Relaxed point defects in TlScS2 (R-3m)

Each is one defect in a periodic cell, named by the atoms that it adds and removes. Nearby atoms may have rearranged, and its site needn't be the most stable one. Unless it was free, the lattice is the bulk crystal's, which may come from another functional.

One S vacancy (S23Sc12Tl12, charge +2), loosely relaxed in r2SCAN+rVV10:
47
Lattice="-7.5417 2.1771 -7.4295 -1.8854 -7.6199 -7.4295 -9.4271 1.0886 7.4295" pbc="T T T"
S -11.243 -4.394 -12.458
Sc -9.423 -3.036 -11.297
S -5.699 -5.458 -9.765
S -11.271 -2.17 -9.752
S -7.583 -2.202 -9.761
Tl -3.797 -4.38 -7.477
Tl -15.084 -4.331 -7.488
Tl -9.403 -1.084 -7.491
Tl -5.694 -1.099 -7.47
Tl -7.555 2.176 -7.388
Tl -11.277 -4.362 -7.215
Tl -7.574 -4.375 -7.206
S -13.176 -3.281 -5.157
S -5.68 -3.277 -5.15
S -11.395 -0.045 -5.189
S -7.531 -6.533 -5.11
S -17.018 -3.293 -5.073
S -9.422 -3.256 -5.11
S -7.539 0.084 -5.032
Sc -9.637 0.967 -3.856
Sc -5.451 0.98 -3.874
Sc -5.629 -5.45 -3.7
Sc -13.167 -5.441 -3.699
Sc -9.403 -5.429 -3.676
Sc -15.107 -2.186 -3.73
Sc -11.34 -2.203 -3.693
Sc -3.775 -2.176 -3.715
Sc -7.536 -2.144 -3.702
Sc -13.241 1.086 -3.688
S -11.32 -4.348 -2.275
S -7.525 -4.339 -2.299
S -13.234 -1.103 -2.284
S -9.437 -1.054 -2.316
S -1.893 -1.087 -2.298
S -5.636 -1.044 -2.324
S -15.09 2.174 -2.269
S -11.291 2.156 -2.312
Tl -9.41 -3.272 -0.055
Tl -5.676 -3.274 -0.069
Tl -11.28 0.018 -0.139
Tl -3.76 0.022 -0.069
Tl -7.537 0.027 0.219
S -11.305 -2.094 2.224
S -13.121 1.056 2.216
S -7.547 -2.148 2.278
S -9.4 1.105 2.318
Sc -9.413 -1.057 3.736

One S vacancy (S23Sc12Tl12, charge -2), relaxed in r2SCAN+rVV10:
47
Lattice="-7.5417 2.1771 -7.4295 -1.8854 -7.6199 -7.4295 -9.4271 1.0886 7.4295" pbc="T T T"
Sc -9.448 -3.088 -11.184
S -11.329 -2.111 -9.791
S -5.665 -5.504 -9.73
S -7.601 -2.151 -9.717
Tl -11.237 -4.309 -7.651
Tl -7.869 -4.541 -7.644
Tl -3.863 -4.405 -7.441
Tl -18.8 -4.316 -7.394
Tl -14.915 -4.283 -7.386
Tl -13.274 -1.122 -7.408
Tl -9.462 -1.13 -7.433
Tl -5.748 -1.15 -7.435
S -5.658 -3.269 -5.171
S -7.564 -6.556 -5.083
S -3.715 -6.55 -5.054
S -9.462 -3.271 -5.081
S -11.397 -0.047 -5.115
S -7.531 0.063 -5.065
S -13.239 -3.238 -5.009
S -17.038 -3.292 -4.933
Sc -5.675 -5.441 -3.76
Sc -7.547 -2.188 -3.766
Sc -3.757 -2.166 -3.79
Sc -9.563 1.009 -3.813
Sc -5.509 0.987 -3.774
Sc -13.138 -5.44 -3.697
Sc -9.405 -5.434 -3.695
Sc -11.339 -2.204 -3.664
Sc -13.236 1.085 -3.667
Sc -15.101 -2.18 -3.594
S -9.424 -1.071 -2.374
S -5.606 -1.126 -2.368
S -11.296 2.169 -2.371
S -7.52 -4.337 -2.338
S -1.89 -1.09 -2.333
S -11.3 -4.357 -2.247
S -13.193 -1.079 -2.172
S -15.083 2.188 -2.246
Tl -7.466 0.074 -0.245
Tl -9.263 -3.14 0.05
Tl -3.832 -0.002 -0.009
Tl -11.111 0.117 -0.013
S -13.155 1.09 2.244
S -11.288 -2.147 2.25
S -9.388 1.109 2.317
S -7.542 -2.219 2.42
Sc -9.396 -1.042 3.738

One Sc vacancy (S24Sc11Tl12, charge -3), relaxed in r2SCAN+rVV10:
47
Lattice="-7.5417 2.1771 -7.4295 -1.8854 -7.6199 -7.4295 -9.4271 1.0886 7.4295" pbc="T T T"
Sc -9.42 -3.281 -11.149
S -5.675 -5.441 -9.769
S -7.548 -2.197 -9.773
S -9.414 -5.441 -9.706
S -11.271 -2.18 -9.725
Tl -15.131 -4.356 -7.622
Tl -11.261 -4.361 -7.246
Tl -7.545 -4.36 -7.198
Tl -9.408 -1.048 -7.213
S -7.423 -6.578 -5.192
S -16.978 -3.275 -5.163
S -13.183 -3.263 -5.181
S -9.402 -3.162 -5.178
S -3.75 -6.542 -5.096
S -5.672 -3.276 -5.066
S -11.281 0.011 -5.067
S -7.532 0.012 -5.094
Sc -13.172 -5.45 -3.762
Sc -15.109 -2.196 -3.772
Sc -5.683 -5.443 -3.675
Sc -11.28 -2.225 -3.717
Sc -7.553 -2.202 -3.67
Sc -3.768 -2.181 -3.72
Sc -13.226 1.131 -3.72
Sc -9.4 1.097 -3.664
Sc -5.658 1.097 -3.72
S -13.228 -1.108 -2.371
S -1.866 -1.087 -2.371
S -9.439 -1.096 -2.25
S -5.631 -1.057 -2.293
S -15.107 2.063 -2.257
S -11.323 2.165 -2.256
S -11.43 -4.316 -2.248
S -7.431 -4.295 -2.18
Tl -13.253 -3.261 -0.2
Tl -9.447 -3.314 -0.197
Tl -5.594 -3.233 -0.177
Tl -15.1 -0.051 -0.224
Tl -11.373 -0.04 0.168
Tl -7.517 0.038 0.189
Tl -3.713 -0.014 0.192
S -7.525 -2.18 2.244
S -9.536 1.023 2.174
S -11.333 -2.215 2.284
S -13.237 1.083 2.285
Sc -9.413 -1.071 3.661
Tl -9.421 1.084 7.192

One interstitial S atom (S25Sc12Tl12, charge -2), loosely relaxed in r2SCAN+rVV10:
49
Lattice="-7.5417 2.1771 -7.4295 -1.8854 -7.6199 -7.4295 -9.4271 1.0886 7.4295" pbc="T T T"
S -11.312 -4.392 -12.402
Sc -9.418 -3.284 -11.053
S -5.661 -5.377 -9.719
S -7.482 -2.219 -9.708
S -11.311 -2.114 -9.749
S -9.433 -5.446 -9.601
Tl -3.769 -4.739 -7.47
Tl -9.403 -1.054 -7.483
Tl -5.979 -0.883 -7.464
Tl -15.127 -4.428 -7.388
Tl -11.311 -4.331 -7.427
Tl -7.439 -4.298 -7.395
Tl -7.579 2.158 -7.36
S -13.194 -3.278 -5.194
S -11.265 0.029 -5.169
S -7.532 -6.528 -5.144
S -17.016 -3.294 -5.115
S -9.412 -3.265 -5.147
S -5.868 -3.392 -4.992
S -7.577 0.02 -4.975
Sc -3.766 -2.177 -4.132
Sc -15.066 -2.168 -3.777
Sc -11.332 -2.169 -3.783
Sc -13.199 1.069 -3.777
Sc -13.187 -5.42 -3.67
Sc -9.405 -5.429 -3.703
Sc -5.685 -5.455 -3.617
Sc -7.566 -2.191 -3.62
Sc -9.444 1.078 -3.625
Sc -5.667 1.101 -3.626
S -13.2 -1.092 -2.487
S -11.28 -4.312 -2.328
S -9.481 -1.136 -2.282
S -5.601 -1.118 -2.321
S -1.919 -1.106 -2.346
S -15.032 2.19 -2.329
S -11.373 2.154 -2.276
S -7.582 -4.377 -2.181
Tl -5.629 -3.247 -0.065
Tl -7.527 -0.004 0.008
Tl -3.727 0.009 -0.047
Tl -11.013 0.172 -0.037
Tl -9.511 -3.261 0.052
S -13.226 -1.111 0.644
S -7.549 -2.168 2.243
S -11.104 -2.3 2.411
S -9.384 1.112 2.394
S -13.203 1.328 2.406
Sc -9.401 -1.087 3.765

One interstitial Sc atom (S24Sc13Tl12, charge +3), relaxed in r2SCAN+rVV10:
49
Lattice="-7.5417 2.1771 -7.4295 -1.8854 -7.6199 -7.4295 -9.4271 1.0886 7.4295" pbc="T T T"
Tl -9.384 -5.415 -14.696
Sc -9.474 -3.316 -11.138
S -5.669 -5.518 -9.773
S -7.615 -2.154 -9.768
S -9.443 -5.45 -9.705
S -11.324 -2.205 -9.693
Tl -3.805 -4.868 -7.81
Tl -6.123 -0.855 -7.802
Tl -7.541 -4.357 -7.489
Tl -15.068 -4.328 -7.437
Tl -13.25 -1.121 -7.381
Tl -11.277 -4.251 -7.321
Tl -9.544 -1.074 -7.323
S -5.546 -3.205 -5.168
S -7.509 -6.546 -5.12
S -3.778 -6.548 -5.13
S -16.961 -3.262 -5.094
S -13.2 -3.232 -5.056
S -9.417 -3.237 -5.12
S -7.558 0.003 -5.126
S -11.361 -0.034 -5.043
Sc -13.152 -5.454 -3.753
Sc -9.382 -5.421 -3.745
Sc -5.638 -5.442 -3.716
Sc -15.123 -2.198 -3.674
Sc -11.292 -2.197 -3.664
Sc -7.531 -2.162 -3.712
Sc -13.205 1.107 -3.663
Sc -9.429 1.089 -3.729
Sc -5.727 1.077 -3.704
Sc -3.746 -2.159 -3.422
S -11.292 -4.385 -2.31
S -7.512 -4.341 -2.337
S -9.396 -1.102 -2.296
S -5.689 -1.079 -2.26
S -1.827 -1.051 -2.26
S -15.098 2.211 -2.31
S -11.306 2.209 -2.296
S -13.217 -1.091 -1.952
Tl -10.853 0.27 -0.343
Tl -9.394 -3.264 -0.006
Tl -3.816 -0.109 0.112
Tl -7.439 -0.02 0.102
Sc -13.191 -1.084 0.853
S -11.406 -2.128 2.252
S -13.201 0.98 2.252
S -9.39 1.108 2.278
S -7.516 -2.198 2.371
Sc -9.415 -1.041 3.679

One interstitial Tl atom (S24Sc12Tl13, charge +3), relaxed in r2SCAN+rVV10:
49
Lattice="-7.5417 2.1771 -7.4295 -1.8854 -7.6199 -7.4295 -9.4271 1.0886 7.4295" pbc="T T T"
Tl -9.404 -5.427 -14.798
Sc -9.446 -3.354 -10.968
S -9.52 -5.496 -9.626
S -5.684 -5.401 -9.616
S -11.348 -2.227 -9.618
S -7.521 -2.218 -9.616
Tl -7.539 -4.352 -7.368
Tl -15.102 -4.323 -7.371
Tl -13.222 -1.103 -7.365
Tl -9.419 -1.096 -7.369
Tl -11.33 -4.362 -7.319
S -7.557 -6.489 -5.125
S -3.733 -6.48 -5.118
S -13.233 -3.323 -5.081
S -9.396 -3.305 -5.124
S -5.559 -3.209 -5.108
S -11.312 -0.002 -5.135
S -7.478 0.006 -5.119
S -17.016 -3.295 -5.046
Sc -5.636 -5.353 -3.769
Sc -11.311 -2.251 -3.823
Sc -7.453 -2.205 -3.768
Sc -13.261 1.125 -3.823
Sc -9.384 1.111 -3.849
Sc -15.172 -2.228 -3.724
Sc -9.337 -5.393 -3.589
Sc -13.195 -5.367 -3.488
Sc -3.811 -2.199 -3.456
Sc -5.744 1.116 -3.539
S -13.234 -1.111 -2.368
S -9.369 -1.147 -2.375
S -11.334 2.259 -2.373
S -7.494 -4.326 -2.263
S -11.273 -4.297 -2.23
S -5.718 -1.095 -2.186
S -1.88 -1.085 -2.177
S -15.015 2.182 -2.232
Tl -11.274 0.022 -1.25
Tl -13.183 -3.259 0.007
Tl -15.069 0.015 0.006
Tl -9.409 -3.297 0.058
Tl -7.558 -0.013 0.112
Tl -3.774 0.01 0.057
Tl -11.359 -0.025 1.374
S -7.606 -2.182 2.348
S -11.287 -2.261 2.494
S -9.388 1.111 2.48
S -13.254 1.151 2.5
Sc -9.36 -1.125 3.938

One interstitial Tl atom (S24Sc12Tl13, charge +1), relaxed in r2SCAN+rVV10:
49
Lattice="-7.5417 2.1771 -7.4295 -1.8854 -7.6199 -7.4295 -9.4271 1.0886 7.4295" pbc="T T T"
Tl -9.422 -5.448 -14.591
Sc -9.433 -3.278 -11.066
S -5.63 -5.407 -9.772
S -7.5 -2.165 -9.764
S -9.407 -5.433 -9.644
S -11.301 -2.19 -9.599
Tl -3.649 -5.069 -7.774
Tl -15.121 -4.418 -7.408
Tl -11.248 -4.308 -7.375
Tl -7.407 -4.278 -7.379
Tl -13.25 -1.118 -7.416
Tl -9.468 -1.087 -7.362
S -7.485 -6.489 -5.156
S -13.202 -3.295 -5.21
S -9.365 -3.235 -5.158
S -11.261 0.03 -5.188
S -17 -3.282 -5.111
S -3.769 -6.534 -5.001
S -7.543 0.002 -5.005
S -5.686 -3.274 -4.916
Sc -13.181 -5.456 -3.763
Sc -9.389 -5.419 -3.776
Sc -15.062 -2.161 -3.793
Sc -11.32 -2.166 -3.808
Sc -13.195 1.084 -3.811
Sc -5.654 -5.448 -3.606
Sc -7.554 -2.177 -3.601
Sc -9.414 1.098 -3.647
Sc -5.666 1.089 -3.642
Sc -3.745 -2.157 -3.47
S -13.192 -1.078 -2.459
S -11.274 -4.341 -2.424
S -15.057 2.207 -2.418
S -9.47 -1.111 -2.28
S -11.358 2.156 -2.284
S -7.582 -4.38 -2.226
S -5.666 -1.064 -2.17
S -1.822 -1.045 -2.231
Tl -15.598 0.437 -0.327
Tl -10.932 0.231 -0.189
Tl -9.512 -3.264 0.029
Tl -7.478 0.035 0.053
Tl -3.798 -0.041 0.074
Tl -13.401 -1.244 0.643
S -7.573 -2.164 2.22
S -9.407 1.101 2.286
S -11.357 -2.185 2.396
S -13.224 1.046 2.383
Sc -9.432 -1.065 3.674

Sc in place of one Tl atom (S24Sc13Tl11, charge +2), loosely relaxed in r2SCAN+rVV10:
48
Lattice="-7.5417 2.1771 -7.4295 -1.8854 -7.6199 -7.4295 -9.4271 1.0886 7.4295" pbc="T T T"
Sc -9.421 -3.272 -11.234
S -9.43 -5.441 -9.819
S -5.697 -5.432 -9.773
S -11.311 -2.215 -9.779
S -7.556 -2.215 -9.772
Tl -7.572 -4.374 -7.56
Tl -11.299 -4.384 -7.452
Tl -3.832 -4.27 -7.352
Tl -9.464 -1.218 -7.351
Tl -5.618 -1.181 -7.354
Tl -14.947 -4.344 -7.34
S -3.694 -6.57 -5.337
S -17.016 -3.297 -5.337
S -7.538 0.075 -5.322
S -7.588 -6.556 -5.075
S -13.14 -3.287 -5.073
S -9.474 -3.295 -5.074
S -5.658 -3.267 -5.133
S -11.331 -0.013 -5.145
Sc -5.648 -5.465 -3.763
Sc -15.103 -2.187 -3.764
Sc -7.56 -2.158 -3.76
Sc -9.404 1.102 -3.807
Sc -5.661 1.095 -3.8
Sc -13.226 -5.431 -3.707
Sc -9.395 -5.427 -3.7
Sc -3.842 -2.219 -3.707
Sc -11.31 -2.113 -3.687
Sc -13.137 1.06 -3.692
S -11.271 2.186 -2.353
S -7.525 -4.345 -2.322
S -13.212 -1.092 -2.312
S -9.404 -1.053 -2.348
S -5.688 -1.069 -2.346
S -11.313 -4.481 -2.068
S -1.782 -1.024 -2.05
S -15.199 2.247 -2.058
Tl -5.655 -3.269 -0.126
Tl -11.286 0.019 -0.051
Tl -7.558 0.029 -0.024
Tl -9.356 -3.151 0.094
Tl -3.906 0.024 0.076
S -11.312 -2.109 2.333
S -13.141 1.051 2.332
S -7.53 -2.114 2.356
S -9.421 1.089 2.374
Sc -9.427 -1.119 3.726
Sc -9.436 1.095 6.764
